Relaxed surfaces of La3IrO7 (Cmcm)

Miller indices refer to the conventional cell with roughly a = 11.2 Å, b = 7.4 Å, c = 7.6 Å. A slab's termination, or an adsorbate's site, needn't be the most stable one. Unless it was free, the lattice is the bulk crystal's, which may come from another functional.

A (101) slab (12 Ir, 36 La and 84 O atoms), relaxed in r2SCAN with the first 48 atoms held:
132
Lattice="14.8969 0 0 -7.4481 13.5905 0 0 0 25.0972" pbc="T T F"
O -0.661 1.469 9.724
O 6.787 1.469 9.724
O -3.063 8.265 9.724
O 4.386 8.265 9.724
O 2.381 6.213 10.25
O 9.829 6.213 10.25
O -6.107 13.007 10.248
O 1.341 13.007 10.248
O 3.955 2.682 10.543
O 11.403 2.682 10.543
O -0.23 9.477 10.544
O 7.219 9.477 10.544
O -2.383 5.855 10.776
O 5.065 5.855 10.776
O -1.343 12.652 10.777
O 6.105 12.652 10.777
La -1.376 3.53 11.117
La 6.073 3.53 11.117
La -2.348 10.325 11.117
La 5.1 10.325 11.117
Ir 0 0.404 11.3
La 3.724 0.404 11.3
Ir 7.449 0.404 11.3
La 11.173 0.404 11.3
Ir -3.724 7.199 11.3
La 0 7.199 11.3
Ir 3.725 7.199 11.3
La 7.449 7.199 11.3
La 2.349 4.074 11.484
La 9.798 4.074 11.484
La 1.376 10.869 11.484
La 8.825 10.869 11.484
O 1.344 1.746 11.823
O 8.792 1.746 11.823
O 2.384 8.544 11.824
O 9.832 8.544 11.824
O 0.23 4.921 12.057
O 7.679 4.921 12.057
O -3.954 11.717 12.057
O 3.495 11.717 12.057
O 6.108 1.392 12.352
O 13.556 1.392 12.352
O -2.38 8.185 12.351
O 5.068 8.185 12.351
O 3.063 6.134 12.876
O 10.512 6.134 12.876
O -6.787 12.93 12.876
O 0.662 12.93 12.876
O 0.424 3.758 6.772
O 7.854 3.766 6.784
O 4.881 8.32 7.163
O 13.449 1.638 7.253
O 5.969 1.664 7.267
O -2.203 8.434 7.369
O 7.617 11.628 7.438
O 3.49 4.78 7.531
O 10.945 4.757 7.534
O 9.882 8.014 7.54
O 2.079 8.202 7.502
O 0.141 11.568 7.547
O 1.336 1.292 7.731
O 8.736 1.282 7.723
La 1.44 5.629 7.972
La 8.903 5.618 7.991
Ir -0.004 2.583 8.126
Ir 7.414 2.596 8.136
La -0.089 9.305 8.13
La -5.286 12.525 8.111
La 2.106 12.609 8.083
La 3.814 2.589 8.175
La 11.366 2.593 8.156
Ir 3.571 9.189 8.192
Ir -3.824 9.25 8.232
La 7.24 9.44 8.189
La -2.387 6.235 8.382
La 5.07 6.176 8.406
La -1.381 13.087 8.425
La 6.096 13.058 8.424
O -2.735 10.836 8.639
O -1.446 3.883 8.708
O 5.986 3.896 8.724
O 5.102 10.591 8.68
O 7.215 7.052 8.799
O 11.362 0.215 8.85
O 3.907 0.26 8.874
O -0.218 6.964 8.92
O -5.349 10.296 9.023
O 2.336 10.365 9.101
O 1.265 3.593 9.274
O 8.67 3.603 9.307
O -1.22 10.796 13.292
O 6.183 10.806 13.327
O 5.112 4.035 13.498
O -2.1 4.103 13.576
O 10.99 0.549 13.727
O 7.667 7.435 13.68
O 3.534 0.593 13.75
O 0.234 7.347 13.802
O 2.348 3.806 13.92
O 1.464 10.503 13.876
O 8.894 10.516 13.892
O 10.183 3.564 13.963
La 1.352 1.341 14.177
La 8.829 1.312 14.175
La 2.379 8.223 14.194
La 9.836 8.164 14.218
La 0.209 4.959 14.411
Ir 11.273 5.149 14.369
Ir 3.877 5.21 14.409
La -3.917 11.806 14.444
La 3.634 11.81 14.425
La 5.342 1.791 14.517
La 12.735 1.874 14.489
La 7.537 5.094 14.471
Ir 0.035 11.804 14.464
Ir 7.453 11.816 14.474
La -1.454 8.781 14.61
La 6.009 8.769 14.628
O -1.288 13.117 14.877
O 6.114 13.108 14.87
O 7.306 2.832 15.053
O 5.369 6.196 15.098
O -2.433 6.384 15.061
O -3.496 9.643 15.066
O 3.959 9.619 15.069
O -0.168 2.771 15.162
O 9.652 5.966 15.233
O 1.479 12.736 15.334
O -6 12.76 15.347
O 2.566 6.078 15.437
O -0.406 10.632 15.816
O 7.025 10.641 15.828

A (101) slab with CO added as an adsorbate (1 C, 12 Ir, 36 La and 85 O atoms), relaxed in r2SCAN with the first 42 atoms held:
134
Lattice="14.8969 0 0 -7.4481 13.5905 0 0 0 25.0972" pbc="T T F"
O 0.424 3.758 6.77
O 7.854 3.766 6.783
O 4.881 8.32 7.161
O 13.449 1.638 7.252
O 5.969 1.664 7.265
O -2.203 8.434 7.367
O 7.617 11.628 7.437
O 3.49 4.78 7.53
O 10.945 4.757 7.532
O 9.882 8.014 7.539
O 2.079 8.202 7.5
O 0.141 11.568 7.545
O 1.336 1.292 7.73
O 8.736 1.282 7.721
La 1.44 5.629 7.971
La 8.903 5.618 7.989
Ir -0.004 2.583 8.125
Ir 7.414 2.596 8.134
La -0.089 9.305 8.128
La -5.286 12.525 8.109
La 2.106 12.609 8.081
La 3.814 2.589 8.174
La 11.366 2.593 8.155
Ir 3.571 9.189 8.19
Ir -3.824 9.25 8.231
La 7.24 9.44 8.188
La -2.387 6.235 8.381
La 5.07 6.176 8.405
La -1.381 13.087 8.424
La 6.096 13.058 8.422
O -2.735 10.836 8.638
O -1.446 3.883 8.707
O 5.986 3.896 8.723
O 5.102 10.591 8.679
O 11.362 0.215 8.848
O 7.215 7.052 8.797
O 3.907 0.26 8.873
O -0.218 6.964 8.919
O -5.349 10.296 9.021
O 2.336 10.365 9.099
O 1.265 3.593 9.273
O 8.67 3.603 9.306
O -0.67 1.51 9.725
O 6.766 1.506 9.728
O -3.02 8.285 9.747
O 4.434 8.358 9.792
O 2.644 6.155 10
O 9.741 6.267 10.217
O -6.166 12.961 10.209
O 1.361 13.013 10.233
O -0.331 9.526 10.424
O 4.006 2.685 10.497
O 11.45 2.668 10.495
O 7.16 9.444 10.527
O -2.423 5.804 10.8
O -1.422 12.68 10.777
O 5.976 12.718 10.804
O 5.271 5.991 10.855
La 6.149 3.548 11.114
La -1.297 3.564 11.076
La 5.062 10.364 11.14
La -2.395 10.379 11.155
Ir -0.013 0.421 11.31
La 3.767 0.427 11.335
Ir 7.444 0.42 11.304
La 11.2 0.39 11.311
Ir -3.75 7.228 11.284
Ir 3.708 7.206 11.264
La 7.539 7.179 11.255
La 2.36 4.035 11.417
La 9.813 4.037 11.423
La -0.143 7.249 11.36
La 1.277 10.88 11.483
La 8.734 10.869 11.535
O 2.142 8.432 11.671
O 1.441 1.709 11.799
O 8.848 1.753 11.824
O 9.835 8.621 11.804
O 0.284 4.977 12.081
O 3.438 11.718 12.118
O -4.007 11.76 12.137
O 7.757 4.897 12.182
O -2.31 8.181 12.327
O 6.057 1.411 12.367
O 13.562 1.487 12.408
O 4.748 8.277 12.579
O 2.993 6.032 12.733
O 10.391 6.141 12.784
O -6.796 12.903 12.894
O 0.704 12.923 12.874
O -1.143 10.797 13.238
O 6.169 10.83 13.336
O 5.156 4.083 13.463
O 7.62 7.493 13.661
O 3.527 0.623 13.796
O 11.018 0.56 13.759
O -1.987 4.29 13.79
O 0.23 7.374 13.84
O 10.405 3.497 13.852
O 2.417 3.786 13.883
O 1.46 10.513 13.89
O 8.84 10.522 13.95
La 2.437 8.256 14.062
La 1.324 1.337 14.171
La 8.854 1.334 14.167
La 9.835 8.157 14.221
Ir 11.285 5.218 14.257
Ir 3.886 5.255 14.319
La 0.383 4.993 14.436
La 5.314 1.854 14.547
La 12.709 1.97 14.512
La 7.478 5.131 14.477
La -3.989 11.844 14.486
Ir 0.041 11.827 14.464
La 3.604 11.827 14.465
Ir 7.413 11.843 14.513
La -1.448 8.817 14.629
La 5.973 8.811 14.661
O -1.275 13.143 14.834
O -2.7 6.687 14.926
O 6.112 13.165 14.876
O 7.33 2.834 15.049
O -3.509 9.685 15.016
O 9.598 5.911 15.125
O 5.309 6.208 15.115
O 3.926 9.645 15.136
O -0.132 2.794 15.158
O 2.553 6.127 15.334
O -6.044 12.79 15.391
O 1.464 12.769 15.355
O -0.446 10.699 15.831
O 6.948 10.704 15.878
C 5.848 0.852 17.356
O 6.41 0.308 18.165

A (101) slab with CO added as an adsorbate (1 C, 12 Ir, 36 La and 85 O atoms), relaxed in r2SCAN with the first 42 atoms held:
134
Lattice="14.8969 0 0 -7.4481 13.5905 0 0 0 25.0972" pbc="T T F"
O 0.424 3.758 6.77
O 7.854 3.766 6.783
O 4.881 8.32 7.161
O 13.449 1.638 7.252
O 5.969 1.664 7.265
O -2.203 8.434 7.367
O 7.617 11.628 7.437
O 3.49 4.78 7.53
O 10.945 4.757 7.532
O 9.882 8.014 7.539
O 2.079 8.202 7.5
O 0.141 11.568 7.545
O 1.336 1.292 7.73
O 8.736 1.282 7.721
La 1.44 5.629 7.971
La 8.903 5.618 7.989
Ir -0.004 2.583 8.125
Ir 7.414 2.596 8.134
La -0.089 9.305 8.128
La -5.286 12.525 8.109
La 2.106 12.609 8.081
La 3.814 2.589 8.174
La 11.366 2.593 8.155
Ir 3.571 9.189 8.19
Ir -3.824 9.25 8.231
La 7.24 9.44 8.188
La -2.387 6.235 8.381
La 5.07 6.176 8.405
La -1.381 13.087 8.424
La 6.096 13.058 8.422
O -2.735 10.836 8.638
O -1.446 3.883 8.707
O 5.986 3.896 8.723
O 5.102 10.591 8.679
O 11.362 0.215 8.848
O 7.215 7.052 8.797
O 3.907 0.26 8.873
O -0.218 6.964 8.919
O -5.349 10.296 9.021
O 2.336 10.365 9.099
O 1.265 3.593 9.273
O 8.67 3.603 9.306
O -0.666 1.527 9.752
O 6.79 1.506 9.76
O -3.016 8.275 9.773
O 4.436 8.355 9.783
O 2.646 6.157 9.994
O -6.318 12.911 10.129
O 1.401 13.013 10.223
O 9.735 6.256 10.254
O -0.34 9.528 10.413
O 3.996 2.701 10.492
O 11.416 2.668 10.503
O 7.137 9.457 10.527
O -2.399 5.839 10.766
O -1.424 12.681 10.765
O 5.26 5.988 10.854
O 5.963 12.808 10.853
La -1.37 3.626 11.117
La 6.147 3.567 11.133
La -2.41 10.385 11.142
La 5.03 10.355 11.141
Ir -0.041 0.432 11.298
Ir 7.423 0.437 11.31
La 10.985 0.408 11.281
Ir -3.75 7.225 11.29
Ir 3.706 7.214 11.258
La 7.541 7.182 11.267
La -0.182 7.27 11.347
La 3.859 0.444 11.363
La 2.35 4.061 11.411
La 9.839 4.085 11.538
La 8.744 10.84 11.513
La 1.253 10.882 11.468
O 1.415 1.639 11.719
O 2.157 8.456 11.663
O 8.801 1.789 11.848
O 9.796 8.59 11.804
O 0.278 4.997 12.057
O 3.413 11.72 12.098
O -4.031 11.784 12.121
O 7.732 4.92 12.203
O -2.321 8.221 12.313
O 5.974 1.449 12.386
O 13.701 1.56 12.481
O 4.768 8.276 12.559
O 2.972 6.052 12.719
O 10.558 6.058 12.846
O -6.86 12.916 12.827
O 0.639 12.953 12.827
O -1.146 10.815 13.214
O 6.122 10.845 13.314
O 5.088 4.082 13.461
O -2.141 4.274 13.529
O 10.97 0.582 13.706
O 7.631 7.48 13.684
O 3.44 0.657 13.794
O 0.206 7.398 13.812
O 2.321 3.791 13.86
O 1.449 10.546 13.873
O 8.786 10.571 13.93
O 10.203 3.45 13.958
La 2.408 8.276 14.058
La 1.228 1.4 14.154
La 8.814 1.404 14.207
La 9.898 8.072 14.192
Ir 3.819 5.254 14.319
La 0.268 5.025 14.397
Ir 0.011 11.849 14.448
La 3.586 11.855 14.443
La 5.269 1.844 14.546
La 12.606 2.072 14.475
La 7.428 5.128 14.497
La -4.071 11.86 14.482
Ir 7.349 11.871 14.49
Ir 11.235 5.123 14.58
La -1.503 8.804 14.626
La 5.97 8.815 14.642
O -1.306 13.165 14.822
O 6.045 13.181 14.838
O -2.733 6.787 14.95
O -3.557 9.721 14.977
O 7.238 2.855 15.094
O 5.249 6.229 15.085
O 3.917 9.654 15.102
O -0.223 2.854 15.161
O 9.533 5.901 15.257
O 2.483 6.121 15.319
O 1.438 12.797 15.322
O -6.129 12.857 15.353
O -0.462 10.722 15.806
O 6.896 10.746 15.858
C 11.587 4.415 16.206
O 11.748 3.966 17.26

A (101) slab with CO added as an adsorbate (1 C, 12 Ir, 36 La and 85 O atoms), relaxed in r2SCAN with the first 42 atoms held:
134
Lattice="14.8969 0 0 -7.4481 13.5905 0 0 0 25.0972" pbc="T T F"
O 0.424 3.758 6.77
O 7.854 3.766 6.783
O 4.881 8.32 7.161
O 13.449 1.638 7.252
O 5.969 1.664 7.265
O -2.203 8.434 7.367
O 7.617 11.628 7.437
O 3.49 4.78 7.53
O 10.945 4.757 7.532
O 9.882 8.014 7.539
O 2.079 8.202 7.5
O 0.141 11.568 7.545
O 1.336 1.292 7.73
O 8.736 1.282 7.721
La 1.44 5.629 7.971
La 8.903 5.618 7.989
Ir -0.004 2.583 8.125
Ir 7.414 2.596 8.134
La -0.089 9.305 8.128
La -5.286 12.525 8.109
La 2.106 12.609 8.081
La 3.814 2.589 8.174
La 11.366 2.593 8.155
Ir 3.571 9.189 8.19
Ir -3.824 9.25 8.231
La 7.24 9.44 8.188
La -2.387 6.235 8.381
La 5.07 6.176 8.405
La -1.381 13.087 8.424
La 6.096 13.058 8.422
O -2.735 10.836 8.638
O -1.446 3.883 8.707
O 5.986 3.896 8.723
O 5.102 10.591 8.679
O 11.362 0.215 8.848
O 7.215 7.052 8.797
O 3.907 0.26 8.873
O -0.218 6.964 8.919
O -5.349 10.296 9.021
O 2.336 10.365 9.099
O 1.265 3.593 9.273
O 8.67 3.603 9.306
O -0.663 1.524 9.755
O 6.786 1.504 9.758
O -3.005 8.277 9.768
O 4.436 8.36 9.788
O 2.613 6.16 10.008
O -6.311 12.909 10.121
O 9.747 6.265 10.247
O 1.395 13.011 10.224
O -0.338 9.523 10.419
O 3.996 2.71 10.497
O 11.405 2.652 10.48
O 7.134 9.466 10.52
O -2.392 5.851 10.776
O 5.243 5.989 10.844
O -1.429 12.683 10.768
O 5.975 12.801 10.852
La -1.397 3.608 11.141
La 6.164 3.576 11.124
La -2.412 10.38 11.139
La 5.034 10.364 11.145
Ir -0.029 0.425 11.291
Ir 7.42 0.441 11.312
La 10.959 0.424 11.282
Ir -3.753 7.239 11.287
Ir 3.698 7.215 11.253
La 7.538 7.185 11.265
La -0.177 7.26 11.344
La 3.878 0.445 11.358
La 2.342 4.059 11.405
La 8.744 10.844 11.51
La 1.252 10.884 11.468
La 9.869 4.102 11.561
O 1.432 1.637 11.713
O 2.161 8.471 11.652
O 8.799 1.789 11.842
O 9.802 8.619 11.779
O 0.254 4.975 12.131
O 3.417 11.742 12.123
O -4.017 11.788 12.123
O 7.737 4.951 12.154
O -2.325 8.221 12.327
O 5.996 1.467 12.411
O 13.729 1.534 12.487
O 4.759 8.284 12.563
O 2.977 6.047 12.723
O -6.835 12.922 12.823
O 0.622 12.948 12.831
O 10.503 6.126 12.868
O -1.167 10.794 13.221
O 12.338 4.017 13.316
O 6.213 10.818 13.277
O 5.146 4.117 13.429
O 10.919 0.671 13.738
O 7.64 7.488 13.682
O 3.439 0.652 13.781
O 0.257 7.422 13.793
O 2.414 3.79 13.877
O 1.44 10.562 13.879
O 8.843 10.58 13.935
O 9.724 3.695 14.002
La 2.442 8.313 14.04
La 1.253 1.406 14.127
La 8.72 1.414 14.21
La 9.873 8.142 14.18
Ir 3.905 5.291 14.298
La 0.424 5.094 14.449
La 5.211 1.917 14.543
La 12.668 1.991 14.509
La 7.603 5.081 14.483
Ir 11.151 5.093 14.55
Ir -0.028 11.844 14.451
La -4.006 11.864 14.481
La 3.527 11.892 14.463
Ir 7.387 11.865 14.477
La -1.498 8.75 14.621
La 5.982 8.816 14.638
O -1.361 13.145 14.812
O 6.053 13.162 14.818
O -2.518 6.56 14.88
O -3.525 9.704 15.01
O -0.206 2.935 15.086
O 5.306 6.205 15.113
O 3.94 9.712 15.089
O 7.167 2.837 15.167
O 2.547 6.17 15.302
O 1.39 12.808 15.334
O -6.108 12.868 15.342
O 9.612 6.067 15.355
O -0.485 10.701 15.8
O 6.939 10.736 15.843
C 11.501 4.253 16.11
O 11.673 3.69 17.11

A (101) slab (12 Ir, 36 La and 84 O atoms, net moment 2 μB), relaxed in r2SCAN with the first 42 atoms held:
132
Lattice="14.8969 0 0 -7.4481 13.5905 0 0 0 25.0972" pbc="T T F"
O 0.424 3.758 6.77
O 7.854 3.766 6.783
O 4.881 8.32 7.161
O 13.449 1.638 7.252
O 5.969 1.664 7.265
O -2.203 8.434 7.367
O 7.617 11.628 7.437
O 3.49 4.78 7.53
O 10.945 4.757 7.532
O 9.882 8.014 7.539
O 2.079 8.202 7.5
O 0.141 11.568 7.545
O 1.336 1.292 7.73
O 8.736 1.282 7.721
La 1.44 5.629 7.971
La 8.903 5.618 7.989
Ir -0.004 2.583 8.125
Ir 7.414 2.596 8.134
La -0.089 9.305 8.128
La -5.286 12.525 8.109
La 2.106 12.609 8.081
La 3.814 2.589 8.174
La 11.366 2.593 8.155
Ir 3.571 9.189 8.19
Ir -3.824 9.25 8.231
La 7.24 9.44 8.188
La -2.387 6.235 8.381
La 5.07 6.176 8.405
La -1.381 13.087 8.424
La 6.096 13.058 8.422
O -2.735 10.836 8.638
O -1.446 3.883 8.707
O 5.986 3.896 8.723
O 5.102 10.591 8.679
O 11.362 0.215 8.848
O 7.215 7.052 8.797
O 3.907 0.26 8.873
O -0.218 6.964 8.919
O -5.349 10.296 9.021
O 2.336 10.365 9.099
O 1.265 3.593 9.273
O 8.67 3.603 9.306
O -0.659 1.513 9.755
O 6.786 1.506 9.764
O -2.979 8.327 9.752
O 4.437 8.358 9.789
O 2.64 6.148 9.999
O -6.285 12.922 10.133
O 9.756 6.268 10.203
O 1.396 13.011 10.226
O -0.344 9.524 10.427
O 11.399 2.65 10.469
O 3.995 2.712 10.502
O 7.133 9.45 10.523
O -2.388 5.871 10.762
O -1.429 12.683 10.77
O 5.991 12.776 10.842
O 5.266 5.998 10.852
La -1.387 3.596 11.139
La 6.166 3.58 11.133
La -2.416 10.39 11.144
La 5.037 10.359 11.14
Ir -3.768 7.261 11.244
Ir -0.028 0.422 11.3
Ir 7.418 0.44 11.314
La 10.964 0.423 11.282
Ir 3.702 7.21 11.253
La 7.554 7.171 11.263
La -0.205 7.255 11.347
La 3.853 0.45 11.36
La 2.335 4.055 11.418
La 8.733 10.848 11.506
La 1.261 10.875 11.459
La 9.89 4.098 11.56
O 2.155 8.454 11.646
O 1.436 1.648 11.736
O 9.794 8.645 11.754
O 8.803 1.79 11.855
O 0.245 4.987 12.139
O 3.419 11.739 12.12
O -4.026 11.786 12.131
O 7.761 4.928 12.186
O 5.985 1.464 12.408
O -2.359 8.209 12.364
O 13.728 1.516 12.49
O 4.744 8.284 12.574
O 2.978 6.044 12.724
O 10.429 6.207 12.766
O -6.842 12.921 12.836
O 0.624 12.937 12.827
O 12.31 3.943 13.218
O -1.187 10.798 13.241
O 6.194 10.808 13.286
O 5.135 4.114 13.426
O 10.912 0.666 13.739
O 7.638 7.469 13.701
O 3.435 0.635 13.805
O 0.233 7.443 13.803
O 2.405 3.788 13.885
O 1.429 10.552 13.87
O 8.836 10.568 13.935
La 2.437 8.302 14.035
La 1.236 1.409 14.137
O 9.779 3.692 14.086
La 8.713 1.387 14.215
La 9.845 8.134 14.171
Ir 3.896 5.286 14.304
La 5.204 1.925 14.534
La 12.618 2.064 14.503
La 0.378 5.103 14.462
La 7.634 5.078 14.521
Ir 11.159 5.062 14.5
Ir -0.013 11.843 14.455
La -4.042 11.85 14.481
La 3.56 11.888 14.454
Ir 7.369 11.857 14.484
La -1.481 8.793 14.619
La 5.965 8.803 14.644
O 6.028 13.133 14.828
O -1.316 13.165 14.824
O -2.347 6.214 14.942
O -3.529 9.664 15.023
O -0.226 2.934 15.092
O 5.304 6.182 15.126
O 3.93 9.702 15.097
O 7.174 2.836 15.159
O 2.532 6.17 15.3
O 1.413 12.791 15.334
O 9.696 6.036 15.401
O -6.126 12.858 15.351
O -0.48 10.695 15.803
O 6.933 10.714 15.845

A (101) slab with H2O added as an adsorbate (2 H, 12 Ir, 36 La and 85 O atoms), relaxed in r2SCAN with the first 42 atoms held:
135
Lattice="14.8969 0 0 -7.4481 13.5905 0 0 0 25.0972" pbc="T T F"
O 0.424 3.758 6.77
O 7.854 3.766 6.783
O 4.881 8.32 7.161
O 13.449 1.638 7.252
O 5.969 1.664 7.265
O -2.203 8.434 7.367
O 7.617 11.628 7.437
O 3.49 4.78 7.53
O 10.945 4.757 7.532
O 9.882 8.014 7.539
O 2.079 8.202 7.5
O 0.141 11.568 7.545
O 1.336 1.292 7.73
O 8.736 1.282 7.721
La 1.44 5.629 7.971
La 8.903 5.618 7.989
Ir -0.004 2.583 8.125
Ir 7.414 2.596 8.134
La -0.089 9.305 8.128
La -5.286 12.525 8.109
La 2.106 12.609 8.081
La 3.814 2.589 8.174
La 11.366 2.593 8.155
Ir 3.571 9.189 8.19
Ir -3.824 9.25 8.231
La 7.24 9.44 8.188
La -2.387 6.235 8.381
La 5.07 6.176 8.405
La -1.381 13.087 8.424
La 6.096 13.058 8.422
O -2.735 10.836 8.638
O -1.446 3.883 8.707
O 5.986 3.896 8.723
O 5.102 10.591 8.679
O 11.362 0.215 8.848
O 7.215 7.052 8.797
O 3.907 0.26 8.873
O -0.218 6.964 8.919
O -5.349 10.296 9.021
O 2.336 10.365 9.099
O 1.265 3.593 9.273
O 8.67 3.603 9.306
O -0.67 1.511 9.726
O 6.77 1.503 9.727
O -3.025 8.278 9.747
O 4.432 8.36 9.793
O 2.639 6.159 10.001
O 9.737 6.272 10.225
O -6.177 12.951 10.206
O 1.372 13.017 10.238
O -0.328 9.529 10.42
O 4.006 2.685 10.494
O 11.448 2.665 10.494
O 7.162 9.45 10.531
O -2.439 5.797 10.802
O -1.414 12.679 10.775
O 5.968 12.726 10.808
O 5.264 5.987 10.857
La 6.151 3.547 11.111
La -1.3 3.574 11.073
La 5.064 10.365 11.141
La -2.392 10.373 11.156
Ir -0.014 0.421 11.308
La 3.768 0.43 11.331
Ir 7.45 0.42 11.307
La 11.189 0.389 11.31
Ir -3.752 7.236 11.299
Ir 3.707 7.208 11.267
La 7.556 7.173 11.252
La 2.361 4.038 11.412
La 9.819 4.043 11.426
La -0.132 7.251 11.357
La 1.275 10.881 11.489
La 8.751 10.853 11.535
O 2.139 8.434 11.674
O 1.451 1.701 11.788
O 8.852 1.751 11.835
O 9.855 8.634 11.826
O 0.287 4.977 12.076
O 3.439 11.713 12.115
O -4.003 11.763 12.138
O 7.758 4.879 12.179
O -2.284 8.174 12.315
O 6.05 1.407 12.362
O 13.579 1.503 12.412
O 4.738 8.282 12.58
O 2.993 6.034 12.734
O 10.383 6.153 12.798
O -6.8 12.896 12.884
O 0.71 12.933 12.883
O -1.129 10.798 13.23
O 6.137 10.86 13.379
O 5.153 4.066 13.473
O 7.602 7.473 13.602
O 3.528 0.631 13.794
O 11.033 0.551 13.761
O 10.445 3.48 13.842
O -1.974 4.324 13.803
O 0.234 7.374 13.844
O 2.411 3.78 13.876
O 1.476 10.516 13.891
O 8.801 10.534 13.968
La 2.442 8.258 14.069
La 8.878 1.332 14.182
La 1.324 1.356 14.159
Ir 3.88 5.245 14.316
Ir 11.282 5.223 14.261
La 9.789 8.149 14.322
La 0.39 5.001 14.436
La 5.345 1.822 14.532
La 12.704 1.998 14.503
La 7.455 5.132 14.471
Ir 0.05 11.826 14.467
La 3.626 11.812 14.462
La -3.977 11.851 14.482
Ir 7.412 11.878 14.506
La -1.458 8.812 14.614
La 5.989 8.783 14.665
O -1.276 13.137 14.842
O -2.741 6.714 14.942
O 6.134 13.208 14.873
O 7.335 2.829 15.04
O -3.508 9.702 14.997
O 9.583 5.86 15.132
O 5.3 6.222 15.1
O 3.941 9.631 15.148
O -0.129 2.802 15.161
O 2.55 6.118 15.336
O -6.036 12.807 15.384
O 1.473 12.763 15.36
O -0.436 10.688 15.824
O 6.922 10.788 15.94
O 8.231 8.735 16.416
H 7.848 9.699 16.369
H 8.387 8.521 17.338

A (101) slab with H2O added as an adsorbate (2 H, 12 Ir, 36 La and 85 O atoms), relaxed in r2SCAN with the first 42 atoms held:
135
Lattice="14.8969 0 0 -7.4481 13.5905 0 0 0 25.0972" pbc="T T F"
O 0.424 3.758 6.77
O 7.854 3.766 6.783
O 4.881 8.32 7.161
O 13.449 1.638 7.252
O 5.969 1.664 7.265
O -2.203 8.434 7.367
O 7.617 11.628 7.437
O 3.49 4.78 7.53
O 10.945 4.757 7.532
O 9.882 8.014 7.539
O 2.079 8.202 7.5
O 0.141 11.568 7.545
O 1.336 1.292 7.73
O 8.736 1.282 7.721
La 1.44 5.629 7.971
La 8.903 5.618 7.989
Ir -0.004 2.583 8.125
Ir 7.414 2.596 8.134
La -0.089 9.305 8.128
La -5.286 12.525 8.109
La 2.106 12.609 8.081
La 3.814 2.589 8.174
La 11.366 2.593 8.155
Ir 3.571 9.189 8.19
Ir -3.824 9.25 8.231
La 7.24 9.44 8.188
La -2.387 6.235 8.381
La 5.07 6.176 8.405
La -1.381 13.087 8.424
La 6.096 13.058 8.422
O -2.735 10.836 8.638
O -1.446 3.883 8.707
O 5.986 3.896 8.723
O 5.102 10.591 8.679
O 11.362 0.215 8.848
O 7.215 7.052 8.797
O 3.907 0.26 8.873
O -0.218 6.964 8.919
O -5.349 10.296 9.021
O 2.336 10.365 9.099
O 1.265 3.593 9.273
O 8.67 3.603 9.306
O -0.653 1.48 9.725
O 6.758 1.515 9.734
O -3.028 8.287 9.751
O 4.434 8.355 9.783
O 2.589 6.138 10.045
O 9.754 6.252 10.214
O 1.351 13.001 10.224
O -6.051 13.024 10.267
O -0.336 9.52 10.432
O 3.948 2.701 10.508
O 11.431 2.663 10.479
O 7.16 9.433 10.514
O -2.404 5.82 10.786
O 5.255 5.988 10.844
O 6.084 12.642 10.771
O -1.434 12.672 10.78
La -1.31 3.498 11.092
La 6.11 3.548 11.143
La 5.072 10.371 11.134
La -2.411 10.366 11.151
Ir 0.001 0.416 11.338
La 3.719 0.412 11.327
Ir 7.422 0.419 11.307
La 11.146 0.403 11.308
Ir -3.739 7.209 11.282
La -0.123 7.25 11.324
Ir 3.704 7.21 11.257
La 7.515 7.175 11.251
La 9.814 4.039 11.419
La 2.326 4.044 11.461
La 1.28 10.886 11.459
La 8.715 10.89 11.52
O 2.14 8.444 11.653
O 8.879 1.73 11.808
O 9.837 8.613 11.764
O 1.322 1.798 11.938
O 0.237 4.984 12.1
O -4.005 11.721 12.128
O 3.431 11.725 12.137
O 7.758 4.893 12.176
O 13.428 1.362 12.343
O 6.096 1.428 12.391
O -2.328 8.147 12.373
O 4.774 8.283 12.547
O 3.039 6.06 12.756
O 10.439 6.151 12.814
O -6.772 12.918 12.929
O 0.631 12.887 12.872
O -1.281 10.796 13.306
O 6.273 10.782 13.283
O 5.024 4.044 13.406
O -2.202 4.053 13.47
O 7.651 7.482 13.649
O 3.527 0.581 13.681
O 10.915 0.59 13.78
O 0.217 7.373 13.833
O 1.38 10.508 13.88
O 8.901 10.513 13.916
O 10.043 3.683 13.959
La 2.407 8.282 14.037
La 8.718 1.324 14.148
O 2.331 4.061 14.075
La 9.811 8.234 14.169
Ir 11.245 5.178 14.316
Ir 4.001 5.395 14.349
La 1.374 1.241 14.371
La -0.099 5.035 14.387
La 12.725 1.822 14.487
La 7.696 5.083 14.491
La -3.865 11.826 14.46
Ir -0.037 11.82 14.478
La 3.499 11.841 14.48
Ir 7.459 11.787 14.498
La 5.215 1.879 14.643
La 5.957 8.769 14.637
La -1.444 8.798 14.66
H 2.572 3.5 14.86
O -1.359 13.118 14.873
O 6.147 13.115 14.883
O -0.198 2.817 15.106
O 7.268 2.853 15.084
O 5.527 6.142 15.095
O -2.32 6.25 15.053
O -3.489 9.63 15.071
O 3.923 9.686 15.079
O 9.745 6.08 15.261
O 2.853 6.373 15.433
O -5.995 12.687 15.418
O 1.389 12.764 15.359
O 6.993 10.617 15.839
O -0.479 10.673 15.849
O 3.116 2.306 15.902
H 2.885 2.678 16.756
